Relaxed structures from a DFT study of the Zr vacancy on Al/Zr-terminated L12 Al3Zr(100)

They can include metastable forms and reference structures, such as a clean host or a free molecule. Learned potentials proposed many of the starting structures, and made any amorphous part.

A slab (Al56Zr23), relaxed in r2SCAN with the first 32 atoms held:
79
Lattice="8.1727 -8.1727 0 8.1727 8.1727 0 0 0 23" pbc="T T F"
Al 6.13 -6.13 6.5
Zr 4.086 -4.086 6.5
Zr 8.173 -4.086 6.5
Al 2.043 -2.043 6.5
Al 6.13 -2.043 6.5
Al 10.216 -2.043 6.5
Zr 0 0 6.5
Zr 4.086 0 6.5
Zr 8.173 0 6.5
Zr 12.259 0 6.5
Al 2.043 2.043 6.5
Al 6.13 2.043 6.5
Al 10.216 2.043 6.5
Zr 4.086 4.086 6.5
Zr 8.173 4.086 6.5
Al 6.13 6.13 6.5
Al 8.173 -6.13 8.543
Al 6.13 -4.086 8.543
Al 10.216 -4.086 8.543
Al 4.086 -2.043 8.543
Al 8.173 -2.043 8.543
Al 12.259 -2.043 8.543
Al 2.043 0 8.543
Al 6.13 0 8.543
Al 10.216 0 8.543
Al 14.302 0 8.543
Al 4.086 2.043 8.543
Al 8.173 2.043 8.543
Al 12.259 2.043 8.543
Al 6.13 4.086 8.543
Al 10.216 4.086 8.543
Al 8.173 6.13 8.543
Al 6.141 -6.141 10.636
Zr 4.087 -4.086 10.611
Zr 8.173 -4.087 10.609
Al 2.032 -2.032 10.636
Al 6.128 -2.044 10.6
Al 10.217 -2.044 10.6
Zr 0 0 10.602
Zr 4.086 0 10.608
Zr 8.173 0 10.61
Zr 12.259 0 10.608
Al 2.032 2.032 10.635
Al 6.128 2.045 10.6
Al 10.217 2.044 10.6
Zr 4.086 4.086 10.611
Zr 8.173 4.086 10.609
Al 6.14 6.14 10.636
Al 6.13 -4.093 12.682
Al 10.216 -4.093 12.682
Al 4.079 -2.044 12.682
Al 8.172 -2.046 12.669
Al 12.266 -2.044 12.683
Al 6.127 0 12.669
Al 10.219 0 12.669
Al 4.079 2.043 12.682
Al 8.172 2.046 12.67
Al 12.266 2.043 12.682
Al 6.129 4.093 12.683
Al 10.216 4.093 12.682
Al 8.173 -6.191 12.764
Al 1.982 0 12.763
Al 14.363 -0.001 12.764
Al 8.172 6.19 12.764
Zr 4.086 -4.086 14.608
Zr 8.172 -4.07 14.603
Zr 4.102 0 14.602
Zr 8.172 0 14.579
Zr 12.243 0 14.603
Zr 4.086 4.086 14.609
Zr 8.172 4.07 14.604
Al 6.147 -6.147 14.687
Al 2.025 -2.026 14.688
Al 6.128 -2.045 14.741
Al 10.217 -2.045 14.742
Al 2.026 2.026 14.687
Al 6.128 2.044 14.742
Al 10.217 2.044 14.742
Al 6.147 6.147 14.689

A slab (Al56Zr23), relaxed in r2SCAN with the first 32 atoms held:
79
Lattice="8.1727 -8.1727 0 8.1727 8.1727 0 0 0 23" pbc="T T F"
Al 6.13 -6.13 6.5
Zr 4.086 -4.086 6.5
Zr 8.173 -4.086 6.5
Al 2.043 -2.043 6.5
Al 6.13 -2.043 6.5
Al 10.216 -2.043 6.5
Zr 0 0 6.5
Zr 4.086 0 6.5
Zr 8.173 0 6.5
Zr 12.259 0 6.5
Al 2.043 2.043 6.5
Al 6.13 2.043 6.5
Al 10.216 2.043 6.5
Zr 4.086 4.086 6.5
Zr 8.173 4.086 6.5
Al 6.13 6.13 6.5
Al 8.173 -6.13 8.543
Al 6.13 -4.086 8.543
Al 10.216 -4.086 8.543
Al 4.086 -2.043 8.543
Al 8.173 -2.043 8.543
Al 12.259 -2.043 8.543
Al 2.043 0 8.543
Al 6.13 0 8.543
Al 10.216 0 8.543
Al 14.302 0 8.543
Al 4.086 2.043 8.543
Al 8.173 2.043 8.543
Al 12.259 2.043 8.543
Al 6.13 4.086 8.543
Al 10.216 4.086 8.543
Al 8.173 6.13 8.543
Zr 16.333 -0.007 10.548
Al 6.153 -6.136 10.63
Zr 4.094 -4.089 10.613
Zr 8.181 -4.078 10.61
Zr 12.247 -4.091 10.627
Al 6.125 -2.034 10.634
Al 10.216 -2.045 10.601
Zr 4.1 0 10.575
Zr 8.17 0.007 10.615
Zr 12.261 0.002 10.607
Al 2.039 2.018 10.643
Al 6.109 2.035 10.637
Al 10.219 2.049 10.608
Zr 8.171 4.081 10.61
Al 6.131 6.13 10.631
Al 2.049 -2.013 10.653
Al 10.203 -4.188 12.748
Al 6.146 -4.088 12.685
Al 4.08 -1.964 12.746
Al 8.169 -2.032 12.675
Al 12.263 -2.044 12.684
Al 6.056 0.021 12.749
Al 10.226 0.021 12.663
Al 14.357 0.013 12.703
Al 8.16 2.067 12.684
Al 12.286 2.051 12.675
Al 6.117 4.076 12.697
Al 10.225 4.122 12.69
Al 8.195 6.156 12.675
Al 8.236 -6.209 12.78
Al 2.031 0.032 12.761
Al 3.987 1.937 12.831
Zr 4.118 -4.103 14.61
Zr 8.148 -4.002 14.641
Zr 12.26 -4.048 14.635
Zr 8.196 0.027 14.582
Zr 12.265 0.028 14.594
Zr 8.174 4.114 14.624
Al 2.128 -1.951 14.699
Al 6.093 -1.975 14.681
Al 10.219 -2.02 14.748
Al 14.276 -2.048 14.681
Al 6.043 2.008 14.74
Al 10.222 2.071 14.724
Al 6.288 -6.178 14.782
Al 8.139 7.896 14.833
Zr 1.924 1.818 15.002

A slab (Al56Zr23), relaxed in r2SCAN with the first 32 atoms held:
79
Lattice="8.1727 -8.1727 0 8.1727 8.1727 0 0 0 23" pbc="T T F"
Al 6.13 -6.13 6.5
Zr 4.086 -4.086 6.5
Zr 8.173 -4.086 6.5
Al 2.043 -2.043 6.5
Al 6.13 -2.043 6.5
Al 10.216 -2.043 6.5
Zr 0 0 6.5
Zr 4.086 0 6.5
Zr 8.173 0 6.5
Zr 12.259 0 6.5
Al 2.043 2.043 6.5
Al 6.13 2.043 6.5
Al 10.216 2.043 6.5
Zr 4.086 4.086 6.5
Zr 8.173 4.086 6.5
Al 6.13 6.13 6.5
Al 8.173 -6.13 8.543
Al 6.13 -4.086 8.543
Al 10.216 -4.086 8.543
Al 4.086 -2.043 8.543
Al 8.173 -2.043 8.543
Al 12.259 -2.043 8.543
Al 2.043 0 8.543
Al 6.13 0 8.543
Al 10.216 0 8.543
Al 14.302 0 8.543
Al 4.086 2.043 8.543
Al 8.173 2.043 8.543
Al 12.259 2.043 8.543
Al 6.13 4.086 8.543
Al 10.216 4.086 8.543
Al 8.173 6.13 8.543
Al 6.159 -6.137 10.621
Zr 8.185 -4.071 10.613
Zr 12.247 -4.071 10.613
Al 6.118 -2.038 10.636
Al 10.216 -2.037 10.597
Zr 4.085 -0.009 10.567
Zr 8.17 0.008 10.609
Zr 12.262 0.008 10.609
Al 6.1 2.036 10.621
Al 10.216 2.054 10.613
Zr 8.172 4.083 10.607
Zr 12.259 4.083 10.607
Al 6.141 6.135 10.636
Zr 8.174 8.163 10.567
Al 2.043 -2.027 10.658
Al 2.043 2.02 10.653
Al 10.216 -4.163 12.741
Al 6.155 -4.104 12.676
Al 4.076 -2.044 12.704
Al 8.165 -2.026 12.671
Al 12.267 -2.026 12.671
Al 6.071 0.019 12.7
Al 10.216 0.025 12.662
Al 14.361 0.019 12.7
Al 8.146 2.054 12.664
Al 12.286 2.054 12.664
Al 6.104 4.069 12.676
Al 8.183 6.129 12.703
Al 8.274 -6.174 12.772
Al 2.043 0.054 12.77
Al 3.985 1.999 12.772
Al 10.216 4.152 12.758
Zr 4.176 -4.154 14.612
Zr 8.162 -3.99 14.63
Zr 12.269 -3.99 14.63
Zr 8.176 0.034 14.581
Zr 12.256 0.034 14.581
Zr 8.083 4.019 14.612
Al 6.103 -2.009 14.696
Al 10.216 -2 14.748
Al 14.329 -2.009 14.696
Al 4.037 -0.182 14.735
Al 10.216 2.09 14.721
Al 8.221 7.99 14.735
Al 6.284 -6.168 14.759
Al 5.976 2.004 14.759
Zr 2.043 1.867 15.025
